Relaxed crystal structures

Mn2BeSi3 (P4mm), relaxed in r2SCAN:
{"group": "P4mm", "cell": {"a": 2.926, "c": 7.375}, "sites": [["Mn", "1a", 0, 0, 0], ["Be", "1b", 0.5, 0.5, 0.1646], ["Si", "1a", 0, 0, 0.3238], ["Mn", "1b", 0.5, 0.5, 0.5071], ["Si", "1a", 0, 0, 0.6657], ["Si", "1b", 0.5, 0.5, 0.8573]]}

Mn16Be8AlSi23 (P4mm), relaxed in r2SCAN:
{"group": "P4mm", "cell": {"a": 8.271, "c": 7.415}, "sites": [["Mn", "1a", 0, 0, 0.0095], ["Mn", "4d", 0.2509, 0.2509, 0.0037], ["Mn", "2c", 0.5, 0, 0.0026], ["Mn", "1b", 0.5, 0.5, 0.002], ["Be", "4e", 0.2505, 0, 0.1695], ["Be", "4f", 0.2508, 0.5, 0.1666], ["Si", "1a", 0, 0, 0.3282], ["Si", "4d", 0.2509, 0.2509, 0.3267], ["Si", "2c", 0.5, 0, 0.3266], ["Si", "1b", 0.5, 0.5, 0.3274], ["Mn", "4e", 0.2547, 0, 0.5051], ["Mn", "4f", 0.2508, 0.5, 0.5105], ["Al", "1a", 0, 0, 0.6688], ["Si", "4d", 0.2478, 0.2478, 0.6665], ["Si", "2c", 0.5, 0, 0.6675], ["Si", "1b", 0.5, 0.5, 0.6674], ["Si", "4e", 0.2494, 0, 0.8621], ["Si", "4f", 0.25, 0.5, 0.8573]]}

Mn18Be8AlSi27 (P4mm), relaxed in r2SCAN:
{"group": "P4mm", "cell": {"a": 8.817, "c": 7.393}, "sites": [["Al", "1a", 0, 0, 0.1747], ["Be", "4e", 0.3319, 0, 0.1647], ["Be", "4d", 0.337, 0.337, 0.1628], ["Mn", "1a", 0, 0, 0.511], ["Mn", "4e", 0.3345, 0, 0.5076], ["Mn", "4d", 0.3343, 0.3343, 0.5084], ["Si", "1a", 0, 0, 0.8473], ["Si", "4e", 0.3343, 0, 0.8567], ["Si", "4d", 0.3337, 0.3337, 0.8564], ["Mn", "4d", 0.1678, 0.1678, 0.9983], ["Mn", "4f", 0.167, 0.5, -0.0004], ["Mn", "1b", 0.5, 0.5, 0], ["Si", "4d", 0.1772, 0.1772, 0.328], ["Si", "4f", 0.1652, 0.5, 0.3233], ["Si", "1b", 0.5, 0.5, 0.3262], ["Si", "4d", 0.1672, 0.1672, 0.6656], ["Si", "4f", 0.1668, 0.5, 0.6665], ["Si", "1b", 0.5, 0.5, 0.6673]]}

TaMn (R-3m), relaxed in r2SCAN:
{"group": "R-3m", "cell": {"a": 4.982, "c": 54.852}, "sites": [["Mn", "3a", 0, 0, 0], ["Ta", "3b", 0, 0, 0.5], ["Mn", "18h", 0.1622, 0.8378, 0.1276], ["Mn", "18h", 0.1637, 0.8363, 0.6299], ["Ta", "6c", 0, 0, 0.0808], ["Ta", "6c", 0, 0, 0.5827], ["Ta", "6c", 0, 0, 0.1757], ["Ta", "6c", 0, 0, 0.6756], ["Ta", "6c", 0, 0, 0.2271], ["Ta", "6c", 0, 0, 0.7255]]}

TaMn (P4/nmm), relaxed in r2SCAN:
{"group": "P4/nmm", "origin": 2, "cell": {"a": 3.163, "c": 6.335}, "sites": [["Mn", "2c", 0.25, 0.25, 0.1206], ["Ta", "2c", 0.25, 0.25, 0.6375]]}
